Relaxed point defects in B12Si2Mg (Cmc21)

Each is one defect in a periodic cell, named by the atoms that it adds and removes. Nearby atoms may have rearranged, and its site needn't be the most stable one. Unless it was free, the lattice is the bulk crystal's, which may come from another functional.

One interstitial Si atom (B72Mg6Si13, charge +3, atomic moments summing to 0.7 μB), loosely relaxed in r2SCAN:
91
Lattice="6.0981 0 -8.421 -3.0491 -5.4988 -8.421 -3.0491 5.4988 -8.421" pbc="T T T"
B 0.023 1.117 -20.601
Si -0.024 -0.952 -20.166
B 1.015 2.333 -19.656
B 1.015 -3.22 -18.241
Mg 0.084 0.769 -18.199
B 2.12 2.301 -18.231
B 0.051 -1.704 -18.128
Si -3.015 -0.895 -17.794
B -3.005 1.073 -17.309
B -1.4 -1.88 -17.122
B 1.481 -1.882 -17.114
B 1.628 3.621 -17.099
B 1.465 -3.622 -16.562
B -1.586 1.875 -16.566
B 1.662 1.881 -16.549
B 0.037 -1.091 -16.382
B 3.06 4.43 -16.344
Si 0.03 0.952 -15.785
Si 3.095 -4.577 -15.725
B -3.004 1.631 -15.561
B 0.039 -3.86 -15.545
B -0.932 -2.322 -15.464
B 1.021 -2.324 -15.458
B 3.066 1.636 -15.502
B 2.1 3.197 -15.414
B -3.914 -2.356 -14.016
B -2.027 -2.305 -14.03
B 2.118 -2.255 -14.039
B 4.03 -2.279 -14.038
Mg 0.093 -0.832 -13.966
B -0.964 3.178 -13.991
B 0.977 3.169 -13.99
B 3.053 -3.756 -13.877
B 0.011 1.65 -13.857
Si -4.898 -0.477 -13.841
Si -3.011 0.94 -13.64
Si 3.074 0.923 -13.58
Si 0.043 -4.561 -13.503
B -2.97 -1.104 -13.07
B 3.09 -1.041 -13.098
B 0.025 4.42 -13.057
B -1.567 -3.607 -12.871
B 1.649 -3.583 -12.89
B -4.644 1.908 -12.89
B 1.46 1.869 -12.869
B -1.409 1.888 -12.843
B 1.665 -1.857 -12.359
B 4.505 -1.863 -12.351
B 1.423 3.598 -12.352
B -4.388 -1.918 -12.338
B -1.568 -1.877 -12.34
B -1.402 3.632 -12.334
B 0.019 1.078 -12.141
Si 0.045 -0.954 -11.566
B 3.085 -1.625 -11.375
B -2.997 -1.609 -11.301
B 0.024 3.88 -11.304
B -3.961 -3.188 -11.218
B -2.025 -3.161 -11.223
B 2.119 -3.159 -11.235
B -0.952 2.344 -11.215
B 0.989 2.321 -11.224
B -0.908 -3.192 -9.818
B 1.009 -3.203 -9.812
B -2.073 2.318 -9.785
B 2.114 2.289 -9.836
Mg -2.922 -4.666 -9.713
B 0.04 -1.664 -9.656
Mg -0.078 0.839 -9.745
B -3.027 3.843 -9.647
Si 3.078 -0.886 -9.529
Si -3.012 -0.886 -9.367
B -3.017 1.083 -8.861
B 3.09 1.07 -8.897
B -1.41 -1.875 -8.681
B 1.483 -1.867 -8.673
B -1.584 3.645 -8.645
B 1.665 1.881 -8.158
B -1.38 -3.623 -8.135
B -1.611 1.905 -8.102
B 0.023 -1.07 -7.939
Si 0.032 0.979 -7.354
Mg 3.189 -0.761 -7.074
B -0.943 -2.319 -7.038
B 1.002 -2.315 -7.021
B -2.1 3.226 -6.991
Mg -0.154 -0.797 -5.527
B 0.07 1.653 -5.441
B -1.4 1.869 -4.455
B 0.046 1.086 -3.725
Si 0.04 -0.958 -3.142

One interstitial Si atom (B72Mg6Si13, charge +1, atomic moments summing to 0.5 μB), loosely relaxed in r2SCAN:
91
Lattice="6.0981 0 -8.421 -3.0491 -5.4988 -8.421 -3.0491 5.4988 -8.421" pbc="T T T"
B 0.028 1.129 -20.599
Si 0.025 -0.939 -20.233
B 1.003 2.342 -19.656
B 1.001 -3.191 -18.242
Mg 0.065 0.722 -18.236
B 2.11 2.288 -18.235
B 0.031 -1.665 -18.134
Si -3.017 -0.895 -17.784
B -2.998 1.077 -17.294
B -1.406 -1.88 -17.109
B 1.468 -1.872 -17.11
B 1.629 3.606 -17.103
B 1.476 -3.608 -16.574
B -1.586 1.881 -16.556
B 1.657 1.863 -16.558
B 0.031 -1.097 -16.372
B 3.054 4.426 -16.345
Si 0.028 0.95 -15.788
Si 3.098 -4.556 -15.721
B 0.05 -3.859 -15.543
B -0.929 -2.334 -15.452
B 1.02 -2.32 -15.453
B -2.997 1.63 -15.535
B 3.063 1.623 -15.509
B 2.102 3.183 -15.414
B -3.899 -2.371 -14.012
B -2.024 -2.319 -14.02
B 4.024 -2.257 -14.029
B 2.113 -2.236 -14.022
Mg 0.044 -0.831 -13.962
Si -5.026 -0.565 -14.048
B -0.958 3.182 -13.984
B 0.982 3.165 -13.983
B 3.047 -3.732 -13.887
B 0.007 1.657 -13.851
Si -3.038 0.909 -13.615
Si 3.077 0.929 -13.57
Si 0.062 -4.561 -13.497
B -2.967 -1.098 -13.08
B 3.087 -1.023 -13.082
B 0.039 4.421 -13.048
B -1.557 -3.627 -12.865
B 1.657 -3.565 -12.881
B -4.645 1.917 -12.895
B -1.433 1.883 -12.853
B 1.463 1.876 -12.866
B -4.391 -1.913 -12.329
B -1.568 -1.893 -12.332
B 4.502 -1.857 -12.346
B 1.664 -1.838 -12.347
B -1.392 3.635 -12.333
B 1.443 3.608 -12.342
B 0.015 1.088 -12.141
Si 0.039 -0.949 -11.56
B 3.085 -1.604 -11.369
B -2.986 -1.626 -11.312
B 0.033 3.88 -11.3
B -3.954 -3.186 -11.219
B -2.009 -3.184 -11.221
B 2.129 -3.148 -11.228
B -0.953 2.343 -11.223
B 0.99 2.329 -11.221
B -0.898 -3.192 -9.811
B 1.015 -3.197 -9.806
B -2.075 2.312 -9.792
B 2.115 2.304 -9.827
Mg -2.954 -4.651 -9.699
B 0.043 -1.659 -9.654
Mg -0.069 0.851 -9.743
B -3.031 3.837 -9.646
Si 3.078 -0.88 -9.516
Si -3.012 -0.894 -9.378
B -3.021 1.074 -8.872
B 3.093 1.084 -8.898
B -1.408 -1.88 -8.68
B 1.485 -1.86 -8.668
B -1.587 3.639 -8.649
B 1.668 1.882 -8.151
B -1.371 -3.623 -8.135
B -1.612 1.897 -8.109
B 0.022 -1.069 -7.939
Si 0.034 0.976 -7.363
Mg 3.247 -0.75 -7.061
B -0.942 -2.316 -7.032
B 1.007 -2.309 -7.018
B -2.086 3.192 -6.994
Mg -0.15 -0.806 -5.518
B 0.077 1.641 -5.434
B -1.387 1.863 -4.452
B 0.056 1.073 -3.707
Si 0.047 -0.958 -3.134

One interstitial Si atom (B72Mg6Si13, charge -1, atomic moments summing to 0.5 μB), loosely relaxed in r2SCAN:
91
Lattice="6.0981 0 -8.421 -3.0491 -5.4988 -8.421 -3.0491 5.4988 -8.421" pbc="T T T"
Mg -0.042 -0.855 -22.36
B 0.051 1.054 -20.554
Si 0.041 -0.977 -19.97
B 1.031 2.299 -19.643
B 0.985 -3.264 -18.228
B 2.145 2.279 -18.238
B 0.038 -1.688 -18.07
Mg 0.079 0.831 -18.133
Si -3.03 -0.927 -17.893
B -3.023 1.057 -17.31
B -1.409 -1.949 -17.124
B 1.484 -1.941 -17.107
B 1.649 3.599 -17.1
B -1.599 1.867 -16.566
B 1.678 1.864 -16.569
B 1.437 -3.648 -16.537
B 0.064 -1.097 -16.425
B 3.083 4.396 -16.36
Si 3.075 -4.557 -15.771
Si 0.049 0.975 -15.745
B 0.029 -3.922 -15.528
B -3.03 1.64 -15.526
B 3.081 1.586 -15.53
B 2.119 3.16 -15.453
B -0.957 -2.36 -15.412
B 1.043 -2.298 -15.395
Mg -2.51 -0.632 -15.445
Si -0.046 -0.742 -14.283
B -4.021 -2.361 -14
B -2.125 -2.401 -13.995
B 2.172 -2.346 -14.024
B 4.046 -2.333 -14.01
B -0.939 3.247 -14.017
B 1.004 3.241 -14.011
B 0.048 1.778 -13.887
B 3.115 -3.872 -13.844
Si 0.033 -4.59 -13.575
Si 3.035 0.856 -13.598
Si -2.989 0.917 -13.484
B -3.036 -1.123 -13.054
B 3.085 -1.108 -13.081
B 0.041 4.461 -13.074
B -1.601 -3.658 -12.881
B 1.657 -3.634 -12.885
B -4.612 1.856 -12.859
B -1.373 1.911 -12.887
B 1.471 1.898 -12.892
B -4.459 -1.916 -12.338
B -1.633 -1.937 -12.334
B 1.694 -1.923 -12.344
B 4.502 -1.898 -12.338
B -1.385 3.639 -12.346
B 1.457 3.638 -12.337
B 0.043 1.107 -12.18
Si 0.033 -0.973 -11.83
B 0.039 3.878 -11.356
B -3.041 -1.665 -11.313
B 3.091 -1.654 -11.316
B -4.035 -3.23 -11.232
B -2.074 -3.209 -11.228
B 2.134 -3.201 -11.228
B -0.914 2.325 -11.232
B 1 2.318 -11.234
B -0.944 -3.219 -9.825
B 0.988 -3.219 -9.82
Mg 0.075 0.682 -9.831
B 2.098 2.243 -9.816
B -2.035 2.272 -9.81
Mg -3.113 -4.687 -9.742
B 0.021 -1.682 -9.714
B -3.004 3.804 -9.656
Si -3.025 -0.935 -9.381
Si 3.078 -0.932 -9.378
B -3.007 1.042 -8.887
B 3.076 1.029 -8.886
B -1.413 -1.903 -8.696
B 1.458 -1.903 -8.688
B -1.564 3.596 -8.665
B -1.398 -3.638 -8.146
B -1.597 1.839 -8.136
B 1.667 1.82 -8.135
B 0.021 -1.121 -7.954
Si 0.027 0.922 -7.38
B -0.953 -2.348 -7.033
B 1.009 -2.336 -7.025
B -2.05 3.142 -7.021
Mg -0.01 -0.86 -5.533
B -0.016 1.596 -5.427
B -1.467 1.827 -4.446
B 0.001 1.042 -3.719
Si 0.03 -0.984 -3.137

One interstitial Si atom (B72Mg6Si13, charge -3, atomic moments summing to 0.5 μB), loosely relaxed in r2SCAN:
91
Lattice="6.0981 0 -8.421 -3.0491 -5.4988 -8.421 -3.0491 5.4988 -8.421" pbc="T T T"
Mg 0.031 -0.739 -22.338
B 1.641 -1.894 -20.718
B 0.004 1.164 -20.574
Si -0.002 -0.93 -19.91
B 0.954 2.455 -19.637
B 2.061 2.358 -18.197
Mg -0.004 0.999 -18.145
B 0.008 -1.281 -17.963
Si -3.05 -0.903 -17.789
B -3.058 1.093 -17.302
B -1.406 -1.728 -17.045
B 1.422 -1.736 -17.043
B 1.623 3.62 -16.988
B 1.411 -3.577 -16.655
B -1.654 1.89 -16.525
B 1.646 1.9 -16.508
B 0.009 -0.967 -16.255
B 3.048 4.45 -16.324
Si 2.972 -4.465 -15.829
Si -0.005 1.015 -15.72
B 0.022 -3.834 -15.585
B -1.023 -2.279 -15.479
B 1.039 -2.299 -15.474
B -3.087 1.634 -15.528
B 3.073 1.639 -15.494
B 2.128 3.182 -15.378
B -2.104 -2.262 -14.057
B 2.111 -2.276 -14.061
B -4.008 -2.279 -14.001
B 4.015 -2.255 -14.037
Mg -0.03 -0.866 -13.967
B 0.968 3.242 -13.968
B -0.994 3.261 -14.023
B 3.065 -3.789 -13.867
B -0.034 1.736 -13.871
Si 0.035 -4.537 -13.628
Si -3.087 0.932 -13.59
Si 3.045 0.943 -13.556
B 3.052 -1.023 -13.158
B -3.062 -1.055 -13.079
B 0.001 4.472 -13.069
B -1.564 -3.571 -12.957
B 1.621 -3.545 -12.878
B -1.498 1.942 -12.935
B 1.388 1.897 -12.855
B -4.657 1.96 -12.863
B -1.599 -1.86 -12.382
B 1.653 -1.801 -12.392
B 4.455 -1.798 -12.373
B -1.463 3.655 -12.36
B 1.394 3.626 -12.279
B -0.112 1.104 -12.217
Si 0.034 -0.916 -11.596
B 3.044 -1.367 -11.373
B -1.999 -3.156 -11.291
B -3.025 -1.649 -11.32
B -1.053 2.357 -11.275
B -0.034 3.861 -11.299
B -3.875 -3.288 -11.21
B 2.103 -3.057 -11.233
B 0.811 2.215 -11.193
B 3.046 0.203 -10.377
B 1.557 1.195 -10.025
B 4.509 1.224 -10.027
Mg -2.463 -4.836 -9.787
B 0.978 -3.168 -9.795
B -0.897 -3.15 -9.838
Mg -0.65 0.632 -9.799
Si 3.02 2.318 -9.79
B -2.164 2.361 -9.804
B 0.036 -1.658 -9.677
B -3.089 3.861 -9.643
Si -3.053 -0.901 -9.385
B -3.051 1.1 -8.863
Si 3.046 -0.857 -8.827
B -1.418 -1.841 -8.7
B -1.631 3.66 -8.661
B 1.423 -1.892 -8.601
B 1.671 1.939 -8.215
B -1.426 -3.581 -8.137
B -1.629 1.918 -8.112
B 0.001 -1.053 -7.945
Si 0.097 1.043 -7.45
B -0.973 -2.287 -7.031
B 0.919 -2.316 -6.995
B -2.073 3.203 -6.992
Mg 0.016 -0.725 -5.557
B 0.024 1.694 -5.489
B -1.394 1.884 -4.454
B 0.106 1.099 -3.802
Si -0.029 -0.913 -3.165

One interstitial B atom (B73Mg6Si12, charge +1), loosely relaxed in r2SCAN:
91
Lattice="6.0981 0 -8.421 -3.0491 -5.4988 -8.421 -3.0491 5.4988 -8.421" pbc="T T T"
Mg 0.729 -0.586 -22.483
B -0.018 1.075 -20.635
Si -0.04 -0.982 -20.089
B 0.974 2.307 -19.701
B 0.904 -3.152 -18.261
B 2.08 2.252 -18.267
Mg 0.129 0.771 -18.216
B -0.038 -1.659 -18.121
Si -3.093 -0.939 -17.746
B -3.043 1.091 -17.272
B -1.459 -1.886 -17.093
B 1.415 -1.863 -17.12
B 1.594 3.572 -17.125
B 1.408 -3.575 -16.584
B 1.627 1.846 -16.582
B -1.582 1.922 -16.587
B -0.023 -1.083 -16.381
B 3.006 4.362 -16.398
Si 3.074 -4.584 -15.857
Si -0.001 0.961 -15.807
B -3.923 0.413 -15.671
B -2.977 1.798 -15.566
B 0.012 -3.889 -15.541
B -0.963 -2.344 -15.452
B 0.962 -2.318 -15.465
B 3.025 1.583 -15.548
B 2.072 3.171 -15.437
B 2.081 -2.28 -14.053
B 3.996 -2.28 -14.056
B -3.983 -2.383 -14.047
B -2.079 -2.334 -14.019
Mg 0.019 -0.845 -13.969
B -0.936 3.217 -14.046
B 0.962 3.202 -14.046
B 3.006 -3.798 -13.938
B 0.001 1.673 -13.886
Si 0.006 -4.609 -13.601
Si -3.06 0.874 -13.582
Si 3.036 0.897 -13.603
B -3.03 -1.123 -13.088
B 3.047 -1.064 -13.102
B 0.014 4.428 -13.106
B -1.601 -3.657 -12.867
B 1.595 -3.61 -12.918
B -4.687 1.874 -12.947
B -1.442 1.89 -12.926
B 1.435 1.88 -12.896
B -4.461 -1.916 -12.359
B 1.635 -1.882 -12.368
B 4.473 -1.886 -12.382
B -1.406 3.619 -12.381
B 1.401 3.612 -12.373
B -1.63 -1.921 -12.342
B -0.01 1.078 -12.173
Si -0.003 -0.98 -11.588
B 3.058 -1.633 -11.359
B 2.093 -3.195 -11.268
B -3.042 -1.651 -11.331
B -0.994 2.314 -11.264
B -0.018 3.875 -11.345
B -4.015 -3.182 -11.238
B -2.086 -3.226 -11.199
B 0.953 2.328 -11.248
B -0.971 -3.218 -9.833
B 0.984 -3.205 -9.834
Mg 5.28 0.5 -9.8
Mg -0.047 0.835 -9.768
B -2.112 2.25 -9.837
B 2.057 2.309 -9.832
B 0.001 -1.688 -9.689
B -3.06 3.759 -9.691
Si -3.064 -0.916 -9.411
Si 3.038 -0.92 -9.414
B -3.067 1.033 -8.903
B 3.045 1.081 -8.903
B 1.443 -1.862 -8.705
B -1.439 -1.849 -8.712
B -1.65 3.562 -8.683
B -1.399 -3.552 -8.152
B -1.65 1.841 -8.156
B 1.637 1.866 -8.151
B 0.007 -1.046 -7.972
Si 0.004 0.969 -7.38
B -0.981 -2.241 -7.055
B 1.039 -2.252 -7.049
B -2.112 3.105 -7.036
Mg -0.01 -0.803 -5.537
B 0.013 1.637 -5.44
B -1.442 1.846 -4.47
B -0.005 1.053 -3.708
Si 0.034 -1.014 -3.176

One interstitial B atom (B73Mg6Si12, charge +3), loosely relaxed in r2SCAN:
91
Lattice="6.0981 0 -8.421 -3.0491 -5.4988 -8.421 -3.0491 5.4988 -8.421" pbc="T T T"
Mg 0.002 -0.867 -22.393
B 1.616 -1.892 -20.785
B -0.007 1.06 -20.6
Si -0.018 -0.99 -20.004
B 0.972 2.307 -19.682
B 2.08 2.281 -18.264
B 0.937 -3.237 -18.242
Mg 0.015 0.834 -18.197
B -0.018 -1.7 -18.086
Si -3.07 -0.914 -17.825
B -3.064 1.046 -17.341
B -1.468 -1.886 -17.111
B 1.435 -1.899 -17.111
B 1.594 3.6 -17.118
B 1.428 -3.64 -16.567
B -1.665 1.857 -16.607
B 1.612 1.858 -16.586
B 0.012 -1.071 -16.354
B 3.033 4.395 -16.382
Si 3.054 -4.561 -15.814
Si -0.062 0.979 -15.81
B 0.032 -3.867 -15.563
B -3.064 1.586 -15.569
B 3.028 1.598 -15.559
B -0.958 -2.259 -15.458
B 0.995 -2.318 -15.454
B 2.062 3.157 -15.473
B 2.129 -2.357 -14.059
B 4 -2.338 -14.057
B -0.979 3.201 -14.064
B -4.048 -2.306 -14.049
B -2.142 -2.253 -14.028
Mg 0.906 -0.439 -14.021
B 0.951 3.205 -14.048
B 3.061 -3.867 -13.895
B -0.028 1.705 -13.906
Si -3.053 0.888 -13.629
Si 3.065 0.907 -13.61
Si 0.023 -4.652 -13.497
B -3.082 -1.059 -13.101
B 3.059 -1.099 -13.113
B -0.023 4.391 -13.101
B -1.637 -3.617 -12.882
B 1.62 -3.607 -12.914
B -4.655 1.848 -12.907
B -1.465 1.875 -12.919
B 1.421 1.872 -12.911
B -1.657 -1.878 -12.378
B 1.639 -1.906 -12.37
B 4.452 -1.904 -12.374
B -1.433 3.605 -12.374
B 1.401 3.608 -12.362
B -0.03 1.074 -12.203
Si -0.036 -0.996 -11.696
B 2.073 -3.189 -11.26
B -3.064 -1.629 -11.347
B 3.045 -1.634 -11.345
B -0.985 2.319 -11.269
B 0.942 2.301 -11.25
B -0.015 3.866 -11.339
B -4.02 -3.195 -11.245
B -2.098 -3.17 -11.239
B -0.962 -3.216 -9.858
B 0.944 -3.225 -9.856
Mg -2.997 -4.709 -9.753
Mg -0.178 0.739 -9.844
B -2.111 2.282 -9.842
B 2.062 2.272 -9.845
B -0.004 -1.694 -9.73
B -3.062 3.804 -9.679
Si -3.061 -0.918 -9.41
Si 3.039 -0.928 -9.404
B -3.062 1.048 -8.906
B 3.03 1.037 -8.901
B -1.452 -1.898 -8.72
B 1.429 -1.902 -8.717
B -1.619 3.607 -8.693
B -1.422 -3.644 -8.181
B -1.661 1.888 -8.16
B 1.625 1.871 -8.153
B -0.002 -1.133 -7.977
Si -0.08 0.876 -7.393
B -0.989 -2.361 -7.075
B 0.966 -2.355 -7.069
B -2.098 3.157 -7.044
B 1.589 1.723 -6.281
Mg -0.053 -1.004 -5.533
B -0.062 1.641 -5.465
B -1.468 1.873 -4.454
B -0.019 1.049 -3.749
Si -0.014 -0.999 -3.18

One interstitial B atom (B73Mg6Si12, charge -1), loosely relaxed in r2SCAN:
91
Lattice="6.0981 0 -8.421 -3.0491 -5.4988 -8.421 -3.0491 5.4988 -8.421" pbc="T T T"
Mg 0.847 -0.542 -22.537
B 1.384 1.949 -21.251
B -0.02 1.088 -20.611
Si -0.013 -0.99 -20.121
B 0.923 2.358 -19.638
B 0.964 -3.221 -18.275
B 2.071 2.288 -18.255
Mg -0.111 0.763 -18.227
B 0.006 -1.698 -18.146
Si -3.045 -0.92 -17.802
B -3.048 1.067 -17.409
B -1.431 -1.904 -17.136
B 1.435 -1.891 -17.132
B 1.613 3.608 -17.106
B 1.416 -3.626 -16.602
B -1.633 1.863 -16.629
B 1.638 1.864 -16.595
B 0.002 -1.104 -16.391
B 3.051 4.39 -16.364
Si 3.036 -4.53 -15.829
Si 0.02 0.971 -15.841
B 0.023 -3.906 -15.575
B -3.053 1.447 -15.623
B 3.03 1.579 -15.568
B -0.933 -2.389 -15.487
B 0.97 -2.319 -15.455
B 2.088 3.172 -15.442
B -3.047 -0.044 -14.732
B -2.072 -2.447 -14.085
B 2.081 -2.286 -14.07
Mg -0.848 -0.538 -14.123
B 0.966 3.212 -14.062
B 4.003 -2.289 -14.041
B -0.96 3.213 -14.049
B 3.048 -3.794 -13.903
B -0.001 1.706 -13.908
Si 0.024 -4.61 -13.629
Si 3.021 0.882 -13.621
B -3.055 -1.149 -13.331
Si -3.045 1.132 -13.304
B 3.032 -1.064 -13.116
B 0.023 4.438 -13.116
B -1.597 -3.69 -12.908
B 1.608 -3.606 -12.93
B 1.439 1.887 -12.927
B -1.385 1.959 -12.837
B -4.455 -1.93 -12.417
B -1.64 -1.928 -12.425
B 1.63 -1.877 -12.399
B 1.417 3.617 -12.395
B -1.382 3.664 -12.35
B 4.435 -1.841 -12.347
B 0.016 1.092 -12.197
Si 0.017 -0.976 -11.71
B -3.05 -1.6 -11.405
B -4.025 -3.185 -11.281
B -2.059 -3.177 -11.291
B 2.072 -3.162 -11.274
B 3.017 -1.6 -11.343
B 0.982 2.328 -11.264
B 0.033 3.898 -11.338
B -0.918 2.364 -11.229
B -0.955 -3.193 -9.884
B 0.946 -3.194 -9.875
B 2.1 2.279 -9.86
Mg -3.029 -4.662 -9.772
Mg 0.016 0.792 -9.807
B -2.08 2.284 -9.83
B -0.011 -1.664 -9.731
B -3.043 3.802 -9.668
Si -3.055 -0.92 -9.427
Si 3.05 -0.915 -9.397
B -3.055 1.047 -8.927
B 3.057 1.05 -8.92
B -1.446 -1.906 -8.728
B 1.432 -1.902 -8.716
B -1.605 3.59 -8.682
B -1.421 -3.637 -8.213
B -1.638 1.834 -8.167
B 1.644 1.846 -8.183
B -0.005 -1.122 -7.985
Si 0.004 0.914 -7.403
B -0.975 -2.37 -7.064
B 0.968 -2.372 -7.057
B -2.11 3.092 -7.042
B -0.989 3.032 -5.654
Mg -0.013 -0.879 -5.565
B 0.006 1.589 -5.473
B -1.447 1.802 -4.483
B 0.005 1.051 -3.731
Si 0.005 -0.969 -3.149

One interstitial B atom (B73Mg6Si12, charge -3), loosely relaxed in r2SCAN:
91
Lattice="6.0981 0 -8.421 -3.0491 -5.4988 -8.421 -3.0491 5.4988 -8.421" pbc="T T T"
Mg 0.823 -0.541 -22.481
B 1.399 1.913 -21.226
B -0.028 1.097 -20.554
Si 0.041 -1.013 -20.102
B 0.902 2.341 -19.596
Mg -0.849 0.477 -18.302
B 2.064 2.291 -18.254
B 0.963 -3.254 -18.247
B 0.023 -1.727 -18.141
Si -3.072 -0.922 -17.801
B -3.054 1.126 -17.437
B -1.423 -1.901 -17.132
B 1.431 -1.901 -17.098
B 1.618 3.612 -17.103
B 1.413 -3.626 -16.57
B -1.64 1.918 -16.649
B 1.648 1.879 -16.594
B 0.002 -1.104 -16.381
B 3.058 4.401 -16.357
Si 0.031 0.98 -15.93
Si 3.057 -4.522 -15.809
B -3.055 1.545 -15.681
B 0.014 -3.898 -15.55
B 3.031 1.593 -15.563
B -0.937 -2.377 -15.459
B 0.963 -2.319 -15.434
B 2.097 3.183 -15.439
B -3.13 0.179 -14.831
B -4.027 -2.431 -14.063
B -2.089 -2.401 -14.067
B 2.09 -2.28 -14.056
Mg -0.942 -0.452 -14.122
B -0.958 3.217 -14.061
B 0.963 3.217 -14.066
B 4.012 -2.306 -14.027
B 3.051 -3.797 -13.877
B -0.015 1.709 -13.935
B -3.082 -0.961 -13.725
Si 0.013 -4.594 -13.609
Si 3.036 0.894 -13.617
B 3.043 -1.065 -13.11
B 0.023 4.44 -13.12
Si -3.055 0.924 -12.971
B -1.606 -3.646 -12.892
B 1.609 -3.597 -12.915
B -1.411 1.93 -12.866
B 1.433 1.881 -12.937
B -4.366 -1.909 -12.357
B -1.715 -1.909 -12.36
B 1.621 -1.859 -12.39
B -1.388 3.645 -12.365
B 1.44 3.618 -12.399
B 4.441 -1.866 -12.338
B 0.016 1.099 -12.202
Si -0.018 -0.967 -11.72
B 2.068 -3.132 -11.259
B 3.027 -1.6 -11.335
B 0.99 2.328 -11.268
B 0.037 3.885 -11.349
B -4.012 -3.25 -11.224
B -2.075 -3.236 -11.249
B -3.051 -1.771 -11.24
B -0.911 2.356 -11.243
B -0.971 -3.172 -9.892
B 0.902 -3.117 -9.901
Mg -3.028 -4.69 -9.754
Mg 0.003 0.786 -9.808
B -2.082 2.286 -9.831
B 2.101 2.267 -9.844
B -0.036 -1.618 -9.741
B -3.042 3.803 -9.671
Si -3.071 -0.934 -9.393
Si 3.052 -0.909 -9.391
B 3.047 1.048 -8.891
B -3.065 1.05 -8.925
B -1.454 -1.877 -8.713
B 1.419 -1.859 -8.726
B -1.616 3.588 -8.668
B -1.43 -3.598 -8.232
B -1.644 1.842 -8.165
B 1.635 1.852 -8.162
B -0.017 -1.098 -7.974
Si -0.005 0.936 -7.395
B -0.967 -2.357 -7.062
B 0.968 -2.343 -7.067
B -2.111 3.095 -7.025
Mg -0.041 -0.868 -5.555
B 0.004 1.619 -5.462
B -1.443 1.844 -4.465
B 0.002 1.015 -3.719
Si 0.007 -0.982 -3.153

One interstitial B atom (B73Mg6Si12, charge -2, atomic moments summing to 0.5 μB), loosely relaxed in r2SCAN:
91
Lattice="6.0981 0 -8.421 -3.0491 -5.4988 -8.421 -3.0491 5.4988 -8.421" pbc="T T T"
Mg 0.821 -0.555 -22.501
B 1.384 1.931 -21.217
B -0.032 1.094 -20.561
Si 0.037 -1.009 -20.114
B 0.903 2.342 -19.591
B 0.963 -3.242 -18.259
Mg -0.834 0.48 -18.289
B 2.064 2.293 -18.252
B 0.021 -1.725 -18.146
Si -3.069 -0.923 -17.799
B -3.056 1.113 -17.41
B -1.423 -1.905 -17.135
B 1.432 -1.896 -17.107
B 1.617 3.612 -17.101
B 1.413 -3.625 -16.581
B -1.639 1.915 -16.635
B 1.649 1.88 -16.593
B 0.003 -1.105 -16.388
B 3.055 4.4 -16.356
Si 0.037 0.982 -15.916
Si 3.048 -4.52 -15.812
B -3.055 1.549 -15.651
B 0.018 -3.903 -15.558
B 3.03 1.588 -15.564
B -0.932 -2.388 -15.47
B 0.964 -2.32 -15.438
B 2.095 3.18 -15.439
B -3.108 0.15 -14.784
B -2.073 -2.43 -14.079
B 2.084 -2.281 -14.054
Mg -0.913 -0.48 -14.137
B -0.963 3.221 -14.051
B 0.964 3.218 -14.064
B 4.006 -2.297 -14.02
B 3.049 -3.795 -13.876
B -0.012 1.711 -13.93
B -3.072 -1.028 -13.72
Si 0.017 -4.598 -13.611
Si 3.032 0.89 -13.618
B 3.035 -1.062 -13.104
B 0.026 4.443 -13.115
Si -3.056 0.976 -13
B -1.601 -3.655 -12.895
B 1.606 -3.597 -12.914
B -1.398 1.948 -12.852
B 1.435 1.884 -12.934
B -4.387 -1.911 -12.386
B -1.693 -1.905 -12.392
B 1.62 -1.863 -12.386
B 1.437 3.617 -12.396
B -1.383 3.658 -12.355
B 4.433 -1.856 -12.328
B 0.018 1.1 -12.202
Si -0.012 -0.962 -11.716
B -2.072 -3.203 -11.263
B 2.066 -3.141 -11.254
B -3.05 -1.71 -11.284
B 3.017 -1.6 -11.33
B 0.991 2.328 -11.267
B 0.041 3.893 -11.346
B -4.016 -3.219 -11.248
B -0.911 2.363 -11.236
B -0.976 -3.171 -9.881
B 0.906 -3.127 -9.883
B 2.101 2.267 -9.851
Mg -3.056 -4.671 -9.76
Mg 0.002 0.791 -9.806
B -2.083 2.289 -9.83
B -0.039 -1.629 -9.729
B -3.043 3.808 -9.666
Si -3.072 -0.924 -9.402
Si 3.051 -0.911 -9.39
B 3.052 1.047 -8.901
B -3.065 1.053 -8.925
B -1.458 -1.881 -8.71
B 1.419 -1.866 -8.719
B -1.617 3.589 -8.668
B -1.433 -3.605 -8.219
B -1.643 1.838 -8.166
B 1.638 1.845 -8.171
B -0.015 -1.101 -7.972
Si -0.004 0.928 -7.396
B -0.973 -2.362 -7.054
B 0.963 -2.35 -7.055
B -2.113 3.089 -7.03
B -0.988 3.043 -5.653
Mg -0.047 -0.872 -5.549
B 0.005 1.599 -5.461
B -1.445 1.833 -4.471
B 0.003 1.029 -3.728
Si 0.007 -0.977 -3.148
